Relaxed surfaces of MnTi3N4 (Pm-3m)

Miller indices refer to the conventional cell with roughly a = 4.2 Å. A slab's termination, or an adsorbate's site, needn't be the most stable one. Unless it was free, the lattice is the bulk crystal's, which may come from another functional.

A (100) slab (3 Mn, 12 N and 9 Ti atoms, net moment 11 μB), relaxed in r2SCAN with the first 8 atoms held:
24
Lattice="4.2261 0 0 0 4.2261 0 0 0 25.2733" pbc="T T F"
N 0 0 11.579
Ti 2.113 0 11.579
Ti 0 2.113 11.579
N 2.113 2.113 11.579
Mn 0 0 13.694
N 2.113 0 13.694
N 0 2.113 13.694
Ti 2.113 2.113 13.694
N 0 0 7.294
N 2.113 2.113 7.319
Ti 2.113 0 7.494
Ti 0 2.113 7.494
Mn 0 0 9.464
N 2.113 0 9.467
N 0 2.113 9.467
Ti 2.113 2.113 9.482
N 0 0 15.784
Ti 2.113 0 15.805
Ti 0 2.113 15.805
N 2.113 2.113 15.819
Ti 2.113 2.113 17.802
N 2.113 0 17.947
N 0 2.113 17.947
Mn 0 0 18.011
